Relaxed structures from a DFT study of Cl substituting for Ir at the coincidence interface of IrAl(110) with Ta-terminated WC-type TaN(0001)

They can include metastable forms and reference structures, such as a clean host or a free molecule. Learned potentials proposed many of the starting structures, and made any amorphous part.

A periodic cell (Al64ClIr63), relaxed in r2SCAN:
128
Lattice="11.9744 0 0 0 11.9744 0 0 0 11.9744" pbc="T T T"
Cl 0.032 0.634 0.019
Al 10.516 10.52 1.447
Al 4.492 1.489 1.483
Al 7.472 1.489 1.484
Al 1.498 4.493 1.5
Al 4.483 4.489 1.488
Al 7.478 4.49 1.489
Al 10.461 4.496 1.5
Al 1.486 7.486 1.486
Al 4.478 7.486 1.489
Al 7.485 7.486 1.489
Al 10.477 7.487 1.487
Al 1.45 10.514 1.451
Al 4.49 10.474 1.49
Al 7.475 10.475 1.489
Al 1.568 1.494 1.57
Al 10.397 1.489 1.56
Ir 3.003 3 3.005
Ir 5.981 2.993 2.989
Ir 8.959 2.999 3.003
Ir 11.967 2.985 2.98
Ir 2.988 5.987 2.989
Ir 5.981 5.989 2.986
Ir 8.973 5.988 2.99
Ir 11.968 5.987 2.991
Ir 2.983 8.983 2.984
Ir 5.981 8.978 2.987
Ir 8.98 8.984 2.983
Ir 11.968 8.976 2.991
Ir 3.001 11.962 3.001
Ir 5.982 11.971 2.994
Ir 8.961 11.962 3.003
Ir 11.964 11.941 3.066
Al 1.482 1.489 4.492
Al 4.486 1.492 4.487
Al 7.476 1.493 4.487
Al 10.478 1.49 4.492
Al 1.488 4.489 4.484
Al 4.489 4.497 4.49
Al 7.473 4.496 4.489
Al 10.473 4.49 4.484
Al 1.488 7.486 4.479
Al 4.479 7.486 4.48
Al 7.483 7.486 4.48
Al 10.473 7.486 4.479
Al 1.489 10.474 4.49
Al 4.485 10.47 4.486
Al 7.477 10.47 4.486
Al 10.472 10.473 4.491
Ir 11.968 0.001 5.986
Ir 2.988 2.993 5.982
Ir 5.981 2.992 5.982
Ir 8.974 2.993 5.982
Ir 11.968 3.001 5.982
Ir 2.985 5.989 5.982
Ir 5.981 5.993 5.982
Ir 8.977 5.989 5.982
Ir 11.968 5.99 5.982
Ir 2.986 8.978 5.982
Ir 5.981 8.977 5.982
Ir 8.976 8.978 5.982
Ir 11.968 8.974 5.982
Ir 2.993 11.97 5.982
Ir 5.981 11.969 5.982
Ir 8.969 11.971 5.982
Al 1.483 1.489 7.473
Al 4.486 1.492 7.477
Al 7.476 1.493 7.477
Al 10.477 1.49 7.473
Al 1.488 4.489 7.48
Al 4.489 4.496 7.474
Al 7.473 4.496 7.475
Al 10.473 4.49 7.48
Al 1.489 7.486 7.486
Al 4.479 7.486 7.484
Al 7.483 7.487 7.484
Al 10.473 7.486 7.486
Al 1.489 10.474 7.476
Al 4.485 10.47 7.478
Al 7.477 10.47 7.478
Al 10.473 10.474 7.475
Ir 11.965 11.945 8.907
Ir 3.002 2.999 8.96
Ir 5.981 2.993 8.975
Ir 8.96 2.999 8.961
Ir 11.967 2.986 8.982
Ir 2.988 5.987 8.975
Ir 5.981 5.99 8.978
Ir 8.973 5.988 8.974
Ir 11.968 5.987 8.972
Ir 2.983 8.983 8.98
Ir 5.982 8.978 8.977
Ir 8.98 8.984 8.981
Ir 11.968 8.976 8.974
Ir 3.001 11.962 8.962
Ir 5.981 11.971 8.97
Ir 8.96 11.963 8.961
Al 1.561 1.491 10.396
Al 10.403 1.487 10.405
Al 4.492 1.49 10.48
Al 7.471 1.49 10.479
Al 1.499 4.495 10.463
Al 4.483 4.49 10.475
Al 7.478 4.49 10.475
Al 10.46 4.497 10.462
Al 1.486 7.487 10.478
Al 4.478 7.486 10.475
Al 7.485 7.487 10.475
Al 10.477 7.488 10.478
Al 1.447 10.518 10.516
Al 4.491 10.473 10.473
Al 7.475 10.474 10.474
Al 10.519 10.523 10.519
Ir 5.986 0.002 11.969
Ir 2.978 2.986 11.969
Ir 5.981 3.001 11.969
Ir 8.979 2.987 11.968
Ir 11.959 3.112 11.964
Ir 2.99 5.987 11.969
Ir 5.981 5.99 11.969
Ir 8.972 5.988 11.969
Ir 11.968 5.994 11.969
Ir 2.991 8.976 11.969
Ir 5.982 8.975 11.969
Ir 8.974 8.977 11.969
Ir 11.969 8.966 11.97
Ir 3.066 11.94 11.966
Ir 8.909 11.946 11.967

A periodic cell (Al54ClIr53N48Ta64), relaxed in r2SCAN with the first 50 atoms held:
220
Lattice="8.9807 4.2335 0 -8.9807 8.4671 0 -0.5475 1.3397 24.128" pbc="T T T"
Ir -3.8 4.729 0.184
Ir -0.781 4.679 0.174
Ir 2.305 4.663 0.249
Al 0.721 6.828 0.224
Al 3.76 6.801 0.234
Al -5.242 6.853 0.241
Al -2.272 6.851 0.223
Ir -0.743 9.007 0.238
Ir 2.211 8.989 0.209
Al -2.178 2.548 0.258
Al 0.869 2.566 0.292
Al 3.873 2.607 0.28
Ir 5.349 4.683 0.311
Ir 8.356 4.711 0.299
Ir -6.637 8.971 0.268
Ir -3.69 8.994 0.253
Al -2.155 11.092 0.263
Al 0.787 11.089 0.253
N 6.431 4.882 20.532
N 3.621 5.139 20.525
N 0.834 5.423 20.512
N -1.95 5.707 20.502
N -4.744 5.977 20.511
N 5.324 7.54 20.527
N 2.542 7.819 20.501
N -0.244 8.087 20.492
N -3.048 8.346 20.498
N -5.87 8.606 20.514
N 1.433 10.465 20.53
N -1.383 10.711 20.544
N 0.279 13.097 20.529
N 1.943 2.751 20.558
N -0.867 3.027 20.556
N -4.211 10.957 20.553
Ta -1.684 7.385 21.946
Ta 0.398 1.987 22.042
Ta 4.907 4.146 22.007
Ta 2.093 4.402 21.99
Ta -0.686 4.708 21.983
Ta -3.432 4.993 21.979
Ta 6.559 6.486 22.028
Ta 3.816 6.78 21.996
Ta 1.089 7.094 21.966
Ta -4.498 7.653 21.966
Ta -7.346 7.911 21.991
Ta 2.78 9.493 21.986
Ta -0.026 9.739 22.005
Ta -2.857 9.975 22.02
Ta -5.717 10.211 22.03
Ta -1.227 12.38 22.002
Al -2.227 4.696 2.3
Al 0.776 4.698 2.304
Al 0.778 8.94 2.349
Al 3.762 8.933 2.321
Ir -0.695 2.58 2.401
Ir 2.311 2.575 2.43
Al 3.792 4.703 2.35
Al 6.801 4.704 2.39
Ir -6.691 6.835 2.423
Ir -3.711 6.83 2.392
Ir -0.728 6.819 2.366
Ir 2.267 6.818 2.366
Ir 5.275 6.823 2.378
Al -8.165 8.94 2.408
Al -5.178 8.942 2.398
Al -2.199 8.943 2.375
Ir -3.677 11.045 2.448
Ir -0.691 11.063 2.447
Al -2.2 2.586 4.479
Al 0.797 2.587 4.503
Al 3.795 2.586 4.52
Ir -3.7 4.706 4.472
Ir -0.708 4.701 4.467
Ir 2.287 4.702 4.482
Ir 5.284 4.703 4.494
Ir 8.281 4.705 4.53
Al -5.195 6.82 4.516
Al -2.209 6.817 4.492
Al 0.782 6.817 4.472
Al 3.785 6.818 4.463
Ir -6.685 8.937 4.537
Ir -3.695 8.931 4.529
Ir -0.706 8.933 4.504
Ir 2.29 8.935 4.485
Al -2.196 11.053 4.527
Al 0.799 11.054 4.53
Ir -0.703 2.583 6.604
Ir 2.288 2.582 6.624
Al -2.194 4.704 6.583
Al 0.799 4.705 6.582
Al 3.787 4.702 6.6
Al 6.773 4.701 6.624
Ir -6.69 6.819 6.638
Ir -3.696 6.82 6.62
Ir -0.702 6.821 6.586
Ir 2.303 6.822 6.572
Ir 5.29 6.805 6.57
Al -8.197 8.93 6.644
Al -2.21 8.934 6.633
Al 0.796 8.938 6.596
Al 3.803 8.938 6.59
Ir -3.704 11.064 6.626
Ir -0.713 11.052 6.637
Al -5.194 8.932 6.653
Al -2.2 2.597 8.733
Ir -3.673 4.708 8.665
Ir -0.674 4.714 8.653
Ir 2.303 4.716 8.687
Ir 5.271 4.714 8.722
Ir 8.244 4.702 8.745
Al 0.845 6.824 8.687
Al 3.821 6.833 8.713
Ir -6.73 8.927 8.744
Ir -3.705 8.93 8.748
Ir -0.687 8.93 8.689
Ir 2.305 8.936 8.669
Al 0.781 2.589 8.759
Al 3.762 2.575 8.78
Al -5.158 6.825 8.848
Al -2.216 6.821 8.803
Al -2.239 11.043 8.799
Al 0.75 11.047 8.801
Al -2.073 4.713 10.797
Ir -0.504 6.811 10.775
Al -2.103 8.89 10.807
Al 0.872 8.894 10.805
Al 3.816 8.953 10.773
Ir -0.725 2.631 10.879
Ir 2.217 2.626 10.903
Al 0.822 4.72 10.857
Al 3.763 4.722 10.875
Al 6.688 4.733 10.899
Ir 2.401 6.842 10.855
Ir 5.315 6.916 10.879
Al -8.278 8.94 10.897
Al -5.291 8.91 10.854
Ir -3.814 11.049 10.932
Ir -0.842 11.046 10.943
Ir 2.19 11.003 10.887
Cl -3.512 6.689 11.525
Ta 0.533 2.067 13.247
Ta -0.669 4.706 13.23
Ta 6.686 6.53 13.23
Ta 3.826 6.761 13.217
Ta 0.959 7.014 13.203
Ta -1.847 7.316 13.248
Ta 2.649 9.416 13.235
Ta -0.121 9.732 13.245
Ta -2.871 10.014 13.243
Ta 5.044 4.207 13.29
Ta 2.198 4.462 13.259
Ta -3.529 4.925 13.255
Ta -4.637 7.615 13.343
Ta -7.339 7.892 13.294
Ta -5.642 10.285 13.257
Ta -1.122 12.417 13.302
N 1.997 2.789 14.721
N -0.823 3.038 14.708
N 3.671 5.162 14.738
N 0.837 5.417 14.718
N -1.984 5.674 14.725
N -4.804 5.926 14.74
N 5.334 7.518 14.699
N 2.508 7.774 14.692
N -0.303 8.053 14.692
N -3.095 8.344 14.746
N 1.395 10.45 14.726
N -1.387 10.734 14.731
N -4.18 11.002 14.733
N 6.493 4.907 14.754
N -5.889 8.62 14.783
N -8.667 8.882 14.764
Ta 1.028 7.087 16.146
Ta 0.482 2.074 16.178
Ta 4.974 4.189 16.183
Ta 2.16 4.45 16.166
Ta -0.653 4.707 16.153
Ta -3.464 4.969 16.16
Ta 6.653 6.565 16.169
Ta 3.839 6.824 16.157
Ta -1.779 7.354 16.161
Ta -4.582 7.622 16.189
Ta -7.383 7.891 16.191
Ta 2.707 9.464 16.16
Ta -0.091 9.736 16.164
Ta -2.889 10.01 16.176
Ta -5.693 10.28 16.185
Ta -1.2 12.392 16.191
N 1.968 2.778 17.637
N -0.841 3.04 17.63
N 6.46 4.894 17.642
N 3.65 5.155 17.63
N 0.842 5.418 17.616
N -1.963 5.682 17.612
N -4.769 5.947 17.618
N 5.333 7.536 17.621
N 2.528 7.8 17.61
N -0.275 8.068 17.608
N -3.079 8.337 17.621
N -5.887 8.603 17.637
N -8.693 8.867 17.643
N 1.407 10.45 17.624
N -1.395 10.717 17.632
N -4.203 10.982 17.639
Ta 0.465 2.064 19.098
Ta 4.956 4.177 19.096
Ta 2.148 4.441 19.084
Ta -0.653 4.707 19.075
Ta -3.454 4.976 19.072
Ta 6.639 6.561 19.09
Ta 3.837 6.827 19.075
Ta 1.039 7.095 19.061
Ta -1.76 7.362 19.06
Ta -4.567 7.628 19.077
Ta -7.38 7.891 19.092
Ta 2.725 9.479 19.073
Ta -0.078 9.745 19.079
Ta -2.887 10.007 19.089
Ta -5.701 10.268 19.096
Ta -1.213 12.384 19.099

A periodic cell (Al54ClIr53N48Ta64), relaxed in r2SCAN with the first 50 atoms held:
220
Lattice="8.9807 4.2335 0 -8.9807 8.4671 0 -0.5475 1.3397 24.128" pbc="T T T"
Ir -3.8 4.729 0.184
Ir -0.781 4.679 0.174
Ir 2.305 4.663 0.249
Al 0.721 6.828 0.224
Al 3.76 6.801 0.234
Al -5.242 6.853 0.241
Al -2.272 6.851 0.223
Ir -0.743 9.007 0.238
Ir 2.211 8.989 0.209
Al -2.178 2.548 0.258
Al 0.869 2.566 0.292
Al 3.873 2.607 0.28
Ir 5.349 4.683 0.311
Ir 8.356 4.711 0.299
Ir -6.637 8.971 0.268
Ir -3.69 8.994 0.253
Al -2.155 11.092 0.263
Al 0.787 11.089 0.253
N 6.431 4.882 20.532
N 3.621 5.139 20.525
N 0.834 5.423 20.512
N -1.95 5.707 20.502
N -4.744 5.977 20.511
N 5.324 7.54 20.527
N 2.542 7.819 20.501
N -0.244 8.087 20.492
N -3.048 8.346 20.498
N -5.87 8.606 20.514
N 1.433 10.465 20.53
N -1.383 10.711 20.544
N 0.279 13.097 20.529
N 1.943 2.751 20.558
N -0.867 3.027 20.556
N -4.211 10.957 20.553
Ta -1.684 7.385 21.946
Ta 0.398 1.987 22.042
Ta 4.907 4.146 22.007
Ta 2.093 4.402 21.99
Ta -0.686 4.708 21.983
Ta -3.432 4.993 21.979
Ta 6.559 6.486 22.028
Ta 3.816 6.78 21.996
Ta 1.089 7.094 21.966
Ta -4.498 7.653 21.966
Ta -7.346 7.911 21.991
Ta 2.78 9.493 21.986
Ta -0.026 9.739 22.005
Ta -2.857 9.975 22.02
Ta -5.717 10.211 22.03
Ta -1.227 12.38 22.002
Al -2.233 4.693 2.296
Al 0.775 4.696 2.304
Al 0.771 8.94 2.348
Al 3.755 8.932 2.318
Ir -0.7 2.579 2.402
Ir 2.306 2.574 2.433
Al 3.786 4.7 2.354
Al 6.794 4.703 2.394
Ir -6.7 6.835 2.419
Ir -3.717 6.834 2.383
Ir -0.732 6.818 2.363
Ir 2.263 6.818 2.363
Ir 5.268 6.814 2.378
Al -8.172 8.94 2.409
Al -5.183 8.945 2.398
Al -2.204 8.946 2.376
Ir -0.701 11.063 2.449
Ir -3.683 11.049 2.455
Al -2.215 2.586 4.476
Al 0.791 2.586 4.507
Al 3.787 2.584 4.535
Ir -3.713 4.703 4.452
Ir -0.717 4.701 4.463
Ir 2.278 4.701 4.483
Ir 5.272 4.701 4.513
Ir 8.266 4.704 4.531
Al -5.207 6.818 4.498
Al -2.217 6.816 4.475
Al 0.777 6.815 4.464
Al 3.77 6.817 4.464
Ir -6.696 8.933 4.535
Ir -3.705 8.933 4.529
Ir -0.716 8.931 4.506
Ir 2.274 8.935 4.481
Al -2.209 11.051 4.544
Al 0.777 11.052 4.529
Ir -0.726 2.578 6.597
Ir 2.274 2.583 6.63
Al -2.212 4.702 6.567
Al 0.776 4.7 6.581
Al 3.772 4.7 6.615
Al 6.75 4.696 6.636
Ir -6.704 6.814 6.621
Ir -3.71 6.809 6.584
Ir -0.716 6.823 6.575
Ir 2.28 6.817 6.572
Ir 5.269 6.822 6.569
Al -8.212 8.928 6.631
Al -2.224 8.936 6.64
Al 0.785 8.936 6.607
Al 3.78 8.933 6.579
Al -5.205 8.933 6.65
Ir -0.726 11.047 6.65
Ir -3.716 11.053 6.659
Al -2.23 2.588 8.727
Al 0.725 2.586 8.74
Ir -3.694 4.7 8.65
Ir -0.722 4.709 8.653
Ir 2.256 4.71 8.678
Ir 5.25 4.706 8.742
Ir 8.239 4.691 8.73
Al -2.202 6.825 8.712
Al 0.798 6.817 8.699
Al 3.789 6.82 8.706
Ir -6.749 8.928 8.723
Ir -3.729 8.938 8.747
Ir -0.701 8.927 8.706
Ir 2.3 8.916 8.682
Al -5.201 6.815 8.751
Al 0.782 11.039 8.795
Al 3.77 2.579 8.864
Al -2.27 11.036 8.896
Al -2.191 4.747 10.841
Al 3.675 4.737 10.831
Ir -3.648 6.832 10.814
Ir -0.645 6.807 10.805
Ir 2.329 6.846 10.847
Al -5.375 8.882 10.838
Al 0.853 8.887 10.828
Al 3.881 8.946 10.831
Ir 2.067 2.64 10.854
Ir -0.82 2.659 10.883
Al 0.753 4.74 10.854
Al 6.754 4.728 10.854
Ir -6.664 6.738 10.874
Ir 5.26 6.86 10.866
Al -8.297 8.95 10.887
Al -2.122 8.894 10.853
Ir -0.683 11.018 10.937
Cl -3.961 10.99 11.668
Ta 0.53 2.065 13.237
Ta 2.189 4.464 13.231
Ta -0.677 4.704 13.242
Ta -3.516 4.94 13.248
Ta 6.673 6.533 13.224
Ta 3.814 6.775 13.212
Ta 0.956 7.01 13.2
Ta -1.849 7.266 13.21
Ta -4.595 7.586 13.227
Ta 5.042 4.224 13.329
Ta -7.329 7.897 13.274
Ta 2.665 9.44 13.259
Ta -0.089 9.752 13.272
Ta -5.652 10.277 13.281
Ta -1.108 12.424 13.304
Ta -2.765 9.986 13.356
N 1.988 2.786 14.716
N -0.83 3.038 14.703
N 3.667 5.166 14.736
N 0.838 5.417 14.713
N -1.986 5.675 14.719
N -4.793 5.941 14.72
N 5.328 7.515 14.697
N 2.509 7.783 14.687
N -0.292 8.053 14.694
N -3.083 8.334 14.73
N -5.869 8.617 14.743
N 1.41 10.46 14.742
N 6.501 4.911 14.763
N -8.659 8.886 14.757
N -1.357 10.747 14.774
N -4.176 11 14.759
Ta 1.031 7.087 16.146
Ta 0.484 2.075 16.174
Ta 4.977 4.189 16.193
Ta 2.161 4.449 16.161
Ta -0.651 4.707 16.154
Ta -3.461 4.971 16.155
Ta 6.653 6.568 16.169
Ta 3.841 6.826 16.157
Ta -1.772 7.353 16.155
Ta -4.573 7.624 16.166
Ta -7.372 7.894 16.184
Ta 2.718 9.47 16.163
Ta -0.077 9.736 16.179
Ta -2.881 10.009 16.198
Ta -5.688 10.277 16.183
Ta -1.192 12.395 16.2
N 1.97 2.778 17.634
N -0.839 3.04 17.629
N 6.462 4.896 17.646
N 3.65 5.155 17.631
N 0.844 5.417 17.613
N -1.961 5.683 17.61
N -4.764 5.951 17.613
N 5.334 7.537 17.62
N 2.531 7.801 17.61
N -0.27 8.067 17.61
N -3.076 8.334 17.62
N -5.88 8.602 17.63
N -8.687 8.868 17.643
N 1.416 10.454 17.626
N -1.388 10.719 17.642
N -4.201 10.982 17.643
Ta 0.467 2.065 19.097
Ta 4.957 4.178 19.099
Ta 2.149 4.441 19.083
Ta -0.652 4.707 19.074
Ta -3.453 4.977 19.071
Ta 6.64 6.562 19.09
Ta 3.838 6.827 19.075
Ta 1.041 7.095 19.061
Ta -1.758 7.362 19.059
Ta -4.565 7.628 19.072
Ta -7.376 7.892 19.09
Ta 2.729 9.48 19.073
Ta -0.074 9.745 19.083
Ta -2.885 10.007 19.093
Ta -5.7 10.268 19.096
Ta -1.21 12.386 19.102

A periodic cell (Al54ClIr53N48Ta64), relaxed in r2SCAN with the first 50 atoms held:
220
Lattice="8.9807 4.2335 0 -8.9807 8.4671 0 -0.5475 1.3397 24.128" pbc="T T T"
Ir -3.8 4.729 0.184
Ir -0.781 4.679 0.174
Ir 2.305 4.663 0.249
Al 0.721 6.828 0.224
Al 3.76 6.801 0.234
Al -5.242 6.853 0.241
Al -2.272 6.851 0.223
Ir -0.743 9.007 0.238
Ir 2.211 8.989 0.209
Al -2.178 2.548 0.258
Al 0.869 2.566 0.292
Al 3.873 2.607 0.28
Ir 5.349 4.683 0.311
Ir 8.356 4.711 0.299
Ir -6.637 8.971 0.268
Ir -3.69 8.994 0.253
Al -2.155 11.092 0.263
Al 0.787 11.089 0.253
N 6.431 4.882 20.532
N 3.621 5.139 20.525
N 0.834 5.423 20.512
N -1.95 5.707 20.502
N -4.744 5.977 20.511
N 5.324 7.54 20.527
N 2.542 7.819 20.501
N -0.244 8.087 20.492
N -3.048 8.346 20.498
N -5.87 8.606 20.514
N 1.433 10.465 20.53
N -1.383 10.711 20.544
N 0.279 13.097 20.529
N 1.943 2.751 20.558
N -0.867 3.027 20.556
N -4.211 10.957 20.553
Ta -1.684 7.385 21.946
Ta 0.398 1.987 22.042
Ta 4.907 4.146 22.007
Ta 2.093 4.402 21.99
Ta -0.686 4.708 21.983
Ta -3.432 4.993 21.979
Ta 6.559 6.486 22.028
Ta 3.816 6.78 21.996
Ta 1.089 7.094 21.966
Ta -4.498 7.653 21.966
Ta -7.346 7.911 21.991
Ta 2.78 9.493 21.986
Ta -0.026 9.739 22.005
Ta -2.857 9.975 22.02
Ta -5.717 10.211 22.03
Ta -1.227 12.38 22.002
Al -2.217 4.711 2.3
Al 0.79 4.715 2.303
Al 0.791 8.959 2.347
Al 3.774 8.951 2.322
Ir -0.684 2.597 2.401
Ir 2.324 2.588 2.426
Al 3.804 4.719 2.35
Al 6.814 4.722 2.394
Ir -3.699 6.848 2.389
Ir -0.715 6.835 2.365
Ir 2.281 6.839 2.36
Ir 5.287 6.836 2.381
Ir -6.679 6.855 2.422
Al -8.154 8.957 2.408
Al -5.165 8.962 2.397
Al -2.185 8.963 2.375
Ir -0.678 11.082 2.45
Ir -3.661 11.068 2.453
Al -2.178 2.618 4.485
Al 0.821 2.62 4.501
Al 3.818 2.62 4.52
Ir -3.678 4.732 4.47
Ir -0.683 4.731 4.465
Ir 2.312 4.733 4.466
Ir 5.311 4.736 4.511
Ir 8.308 4.739 4.534
Al -2.184 6.848 4.481
Al 0.816 6.846 4.459
Al 3.807 6.848 4.466
Al -5.174 6.852 4.511
Ir -6.662 8.968 4.538
Ir -3.67 8.966 4.522
Ir -0.673 8.963 4.503
Ir 2.314 8.969 4.485
Al -2.165 11.086 4.537
Al 0.822 11.087 4.533
Ir -0.667 2.624 6.607
Ir 2.321 2.645 6.612
Al -2.155 4.745 6.576
Al 0.833 4.745 6.581
Al 3.817 4.747 6.604
Al 6.808 4.742 6.634
Ir -6.654 6.864 6.638
Ir -3.658 6.863 6.599
Ir -0.653 6.864 6.572
Ir 2.332 6.851 6.563
Ir 5.321 6.858 6.588
Al -5.165 8.98 6.645
Al -2.158 8.983 6.61
Al 0.846 8.982 6.609
Al 3.83 8.979 6.592
Ir -3.668 11.1 6.636
Ir -0.665 11.099 6.649
Al -8.149 8.978 6.655
Ir -3.616 4.755 8.65
Al -2.155 2.648 8.739
Ir -0.635 4.766 8.666
Ir 2.332 4.774 8.699
Ir 5.305 4.769 8.729
Ir 8.291 4.753 8.744
Al -2.094 6.875 8.688
Al 0.877 6.888 8.705
Al 3.841 6.888 8.717
Ir -3.631 8.991 8.702
Ir -0.645 8.994 8.691
Ir 2.359 8.997 8.69
Al 0.826 2.636 8.762
Al 3.802 2.64 8.784
Al -5.157 6.877 8.811
Ir -6.651 8.993 8.756
Al -2.192 11.105 8.805
Al 0.871 11.117 8.87
Al -2.082 4.783 10.847
Ir -3.436 6.838 10.753
Ir -0.519 6.891 10.834
Al -5.026 9.008 10.814
Al -2.087 8.951 10.841
Al 0.877 9.017 10.794
Al 3.985 9.006 10.808
Ir -0.697 2.705 10.884
Ir 2.248 2.67 10.917
Al 0.848 4.79 10.865
Al 3.76 4.81 10.883
Al 6.753 4.8 10.889
Ir 5.339 6.926 10.871
Ir 2.4 6.968 10.869
Al -8.246 9.003 10.871
Ir -0.771 11.091 10.927
Ir -3.77 11.167 10.935
Cl -6.38 6.864 11.543
Ta 0.519 2.049 13.25
Ta -0.657 4.69 13.249
Ta -3.521 4.931 13.218
Ta 6.681 6.526 13.237
Ta 3.832 6.753 13.223
Ta 0.961 6.992 13.207
Ta -1.89 7.254 13.205
Ta -5.672 10.261 13.241
Ta 5.033 4.196 13.289
Ta 2.198 4.448 13.274
Ta -4.654 7.565 13.254
Ta 2.606 9.387 13.272
Ta -0.18 9.676 13.26
Ta -2.92 9.99 13.257
Ta -1.163 12.373 13.298
Ta -7.429 7.863 13.37
N 1.979 2.776 14.725
N -0.83 3.024 14.713
N 3.663 5.15 14.744
N 0.833 5.404 14.726
N -1.998 5.658 14.711
N -4.811 5.916 14.724
N 5.324 7.506 14.699
N 2.502 7.754 14.699
N -0.32 8.024 14.694
N -3.122 8.31 14.701
N -1.419 10.711 14.743
N -4.207 10.986 14.734
N 6.474 4.891 14.759
N -5.909 8.595 14.758
N -8.7 8.868 14.789
N 1.361 10.412 14.757
Ta -3.475 4.955 16.149
Ta -1.793 7.337 16.146
Ta 0.469 2.062 16.184
Ta 4.96 4.174 16.186
Ta 2.151 4.436 16.172
Ta -0.664 4.697 16.158
Ta 6.641 6.554 16.171
Ta 3.831 6.811 16.161
Ta 1.016 7.073 16.151
Ta -4.596 7.605 16.167
Ta -7.398 7.875 16.203
Ta 2.698 9.453 16.167
Ta -0.111 9.716 16.172
Ta -2.91 9.99 16.172
Ta -5.708 10.262 16.179
Ta -1.22 12.376 16.197
N 1.959 2.768 17.638
N -0.849 3.032 17.633
N 6.45 4.885 17.644
N 3.642 5.146 17.634
N 0.834 5.41 17.619
N -1.972 5.674 17.609
N -4.775 5.939 17.613
N 5.326 7.527 17.622
N 2.521 7.791 17.614
N -0.285 8.056 17.607
N -3.091 8.323 17.613
N -5.895 8.591 17.632
N -8.705 8.857 17.648
N 1.398 10.438 17.628
N -1.409 10.705 17.633
N -4.214 10.97 17.637
Ta 0.461 2.059 19.1
Ta 4.951 4.171 19.098
Ta 2.144 4.435 19.087
Ta -0.658 4.703 19.075
Ta -3.458 4.972 19.07
Ta 6.635 6.556 19.091
Ta 3.833 6.822 19.077
Ta 1.034 7.09 19.062
Ta -1.766 7.357 19.056
Ta -4.572 7.622 19.072
Ta -7.385 7.886 19.094
Ta 2.722 9.474 19.075
Ta -0.084 9.739 19.081
Ta -2.893 10 19.087
Ta -5.706 10.262 19.095
Ta -1.219 12.379 19.101
